Relaxed structures: F-43m NbFeSb(110) on Fm-3m HfO2(110)

2 cells of NbFeSb(110) on 3 of HfO2(110), with [001] along [1-1-2]; the film is strained by +4.4% and +4.4% in the plane and −3.3% along its normal. The learned potential PET-MAD placed the film on the substrate, for up to three pairs of terminations. DFT then relaxed up to 6 Å on each side of the interface, with the rest of the substrate held and the rest of the film rigid, and the same atoms of each slab alone.

The interface (22 Fe, 33 Hf, 22 Nb, 66 O and 22 Sb atoms), relaxed in r2SCAN+rVV10:
165
Lattice="3.5624 5.0379 0 -7.1247 5.0379 0 0 0 56" pbc="T T F"
O -5.343 3.824 7.521
O -1.781 3.824 7.521
O 1.782 3.824 7.521
O -5.343 6.25 7.524
O -1.781 6.25 7.524
O 1.782 6.25 7.524
Hf -3.561 5.034 7.779
Hf 0.001 5.034 7.779
Hf -3.561 10.072 7.779
Hf -1.779 2.517 9.176
Hf -5.342 7.554 9.176
Hf -1.779 7.554 9.176
O 0.001 1.262 9.349
O -3.56 3.763 9.348
O 0.002 3.763 9.348
O -3.561 6.3 9.349
O 0.001 6.3 9.349
O -3.56 8.801 9.348
O -1.78 1.262 11.129
O -5.343 3.783 11.128
O -1.781 3.783 11.128
O 1.782 3.783 11.128
O -5.343 6.3 11.129
O -1.78 6.3 11.129
Hf -0.001 0 11.2
Hf -3.563 5.038 11.2
Hf -0.001 5.038 11.2
O 0 1.26 12.914
Hf -1.781 2.519 12.914
Hf 1.781 2.519 12.914
O -3.562 3.778 12.914
O 0 3.779 12.914
O -3.562 6.297 12.914
O 0 6.297 12.914
Hf -1.781 7.557 12.914
O -3.562 8.816 12.914
Hf 0 0 14.695
O -1.781 1.259 14.695
O -5.344 3.778 14.695
O -1.781 3.778 14.695
O 1.781 3.779 14.695
Hf -3.562 5.038 14.695
Hf 0 5.038 14.695
O -5.343 6.297 14.695
O -1.781 6.297 14.695
O 0 1.26 16.476
Hf -1.781 2.519 16.476
Hf 1.781 2.519 16.476
O -3.562 3.778 16.476
O 0 3.779 16.476
O -3.562 6.297 16.476
O 0 6.297 16.476
Hf -1.781 7.557 16.476
O -3.562 8.816 16.476
Hf 0 0 18.258
O -1.781 1.259 18.258
O -5.344 3.778 18.258
O -1.781 3.778 18.258
O 1.781 3.779 18.258
Hf -3.562 5.038 18.258
Hf 0 5.038 18.258
O -5.343 6.297 18.258
O -1.781 6.297 18.258
O 0 1.26 20.039
Hf -1.781 2.519 20.039
Hf 1.781 2.519 20.039
O -3.562 3.778 20.039
O 0 3.779 20.039
O -3.562 6.297 20.039
O 0 6.297 20.039
Hf -1.781 7.557 20.039
O -3.562 8.816 20.039
O -1.748 6.068 21.637
O 1.877 3.615 21.749
Hf -3.473 5.05 21.793
Hf -0.024 4.991 21.81
Hf 3.534 4.997 21.814
O -1.754 3.606 21.922
O -5.316 6.135 21.894
O 1.713 6.138 21.872
O -1.972 8.6 21.928
O -3.367 6.404 23.549
Hf -5.333 7.55 23.548
O -0.039 1.49 23.564
O -3.72 3.908 23.594
O 0.401 4.033 23.627
Hf -1.951 2.429 23.7
O -0.247 6.453 23.716
O -3.745 8.989 23.814
Hf -1.88 7.756 23.886
O -1.742 3.898 25.082
O -5.221 6.33 25.212
Hf 0.136 0.296 25.348
Hf -3.553 5.071 25.259
O 1.743 6.183 25.309
Hf -0.051 5.084 25.365
O -5.425 3.885 25.597
O -1.909 6.305 25.805
O 1.355 3.723 26.042
Nb 1.9 4.045 27.837
Nb -1.627 6.618 27.802
Fe -2.504 8.948 27.802
Sb -3.4 3.928 27.936
Fe 0.967 6.433 27.859
Sb 0.047 1.396 27.984
Sb -3.489 7.716 29.828
Nb -1.678 2.721 29.901
Fe 1.017 2.772 29.871
Nb -5.251 5.189 29.86
Sb 0.064 5.213 29.858
Fe -2.526 5.292 29.891
Sb 0.1 1.437 31.886
Sb -3.471 3.966 31.89
Nb 1.892 3.988 31.858
Nb -1.676 6.514 31.866
Fe 1.025 6.538 31.871
Fe -2.547 9.047 31.857
Nb -1.668 2.732 33.888
Fe 1.017 2.754 33.888
Sb 0.094 5.225 33.889
Nb -5.231 5.251 33.888
Fe -2.545 5.272 33.888
Sb -3.469 7.744 33.889
Sb 0.094 1.447 35.909
Sb -3.469 3.966 35.909
Nb 1.894 3.992 35.908
Nb -1.668 6.51 35.908
Fe 1.017 6.532 35.908
Fe -2.545 9.051 35.908
Nb -1.668 2.732 37.929
Fe 1.017 2.754 37.928
Sb 0.094 5.225 37.929
Nb -5.231 5.251 37.929
Fe -2.545 5.272 37.928
Sb -3.469 7.744 37.929
Sb 0.094 1.447 39.95
Sb -3.469 3.966 39.95
Nb 1.894 3.992 39.949
Nb -1.668 6.51 39.949
Fe 1.017 6.532 39.949
Fe -2.545 9.051 39.949
Nb -1.668 2.732 41.97
Fe 1.017 2.754 41.969
Sb 0.094 5.225 41.97
Nb -5.231 5.251 41.97
Fe -2.545 5.272 41.969
Sb -3.469 7.744 41.97
Sb 0.102 1.461 44.026
Sb -3.46 3.98 44.026
Nb 1.903 4.007 43.959
Nb -1.659 6.526 43.959
Fe 1.02 6.539 43.957
Fe -2.542 9.058 43.957
Fe 1.061 2.819 46.042
Sb 0.086 5.219 45.962
Fe -2.501 5.338 46.042
Sb -3.477 7.738 45.962
Nb -1.682 2.718 46.096
Nb -5.244 5.237 46.096
Fe 1.011 6.526 47.835
Fe -2.551 9.045 47.835
Nb 1.915 4.031 47.894
Nb -1.648 6.55 47.894
Sb 0.12 1.492 48.191
Sb -3.443 4.011 48.191

The strained slab of F-43m NbFeSb(110) alone (22 Fe, 22 Nb and 22 Sb atoms), relaxed in r2SCAN+rVV10:
66
Lattice="3.5624 5.0379 0 -7.1247 5.0379 0 0 0 33.6" pbc="T T F"
Sb -0.272 1.323 6.561
Sb -3.834 3.842 6.561
Nb 1.493 3.817 6.859
Nb -2.071 6.338 6.859
Fe 0.589 6.32 6.895
Fe -2.974 8.837 6.894
Nb -2.122 2.486 8.659
Fe 0.643 2.616 8.685
Nb -5.684 5.005 8.659
Fe -2.92 5.136 8.685
Sb -0.345 4.998 8.784
Sb -3.907 7.517 8.785
Sb -0.314 1.262 10.722
Sb -3.877 3.781 10.722
Nb 1.491 3.816 10.77
Nb -2.071 6.335 10.77
Fe 0.602 6.336 10.769
Fe -2.961 8.856 10.77
Nb -2.084 2.538 12.759
Fe 0.602 2.559 12.759
Sb -0.322 5.031 12.76
Nb -5.646 5.057 12.759
Fe -2.961 5.078 12.759
Sb -3.884 7.55 12.76
Sb -0.322 1.253 14.78
Sb -3.884 3.772 14.78
Nb 1.479 3.797 14.78
Nb -2.084 6.316 14.78
Fe 0.602 6.338 14.779
Fe -2.961 8.857 14.779
Nb -2.084 2.538 16.8
Fe 0.602 2.559 16.8
Sb -0.322 5.031 16.8
Nb -5.646 5.057 16.8
Fe -2.961 5.078 16.8
Sb -3.884 7.55 16.8
Sb -0.322 1.253 18.821
Sb -3.884 3.772 18.821
Nb 1.479 3.797 18.821
Nb -2.084 6.316 18.821
Fe 0.602 6.338 18.82
Fe -2.961 8.857 18.82
Nb -2.084 2.538 20.841
Fe 0.602 2.559 20.84
Sb -0.322 5.031 20.841
Nb -5.646 5.057 20.841
Fe -2.961 5.078 20.84
Sb -3.884 7.55 20.841
Nb 1.488 3.812 22.83
Nb -2.074 6.332 22.83
Fe 0.605 6.344 22.828
Fe -2.957 8.863 22.828
Sb -0.313 1.266 22.897
Sb -3.876 3.785 22.897
Sb -0.33 5.025 24.833
Sb -3.892 7.544 24.833
Fe 0.646 2.625 24.913
Fe -2.916 5.144 24.913
Nb -2.097 2.523 24.967
Nb -5.66 5.043 24.967
Fe 0.596 6.332 26.706
Fe -2.966 8.851 26.706
Nb 1.499 3.836 26.766
Nb -2.063 6.356 26.766
Sb -0.296 1.297 27.062
Sb -3.858 3.816 27.062
